Relaxed point defects in YMgSn (I4/mmm)

Each is one defect in a periodic cell, named by the atoms that it adds and removes. Nearby atoms may have rearranged, and its site needn't be the most stable one. Unless it was free, the lattice is the bulk crystal's, which may come from another functional.

One interstitial H atom (HMg4Sn4Y4), relaxed in r2SCAN with the lattice free:
13
Lattice="4.4081 4.4081 0 4.4111 -4.4111 0 -11.0279 11.0278 -7.86" pbc="T T T"
Sn -2.208 6.535 -5.78
Sn -2.21 10.945 -5.759
Y -4.414 8.741 -5.272
Y -0.004 8.739 -5.317
Y 2.203 2.124 -2.654
Y 2.201 6.534 -2.61
Sn 4.407 4.328 -2.168
Sn -0.003 4.33 -2.146
Mg 4.475 -2.291 -0.033
Mg 6.618 -0.149 -0.033
Mg 2.199 -0.014 -0.033
Mg 4.341 2.128 -0.033
H 6.612 2.122 -0.033
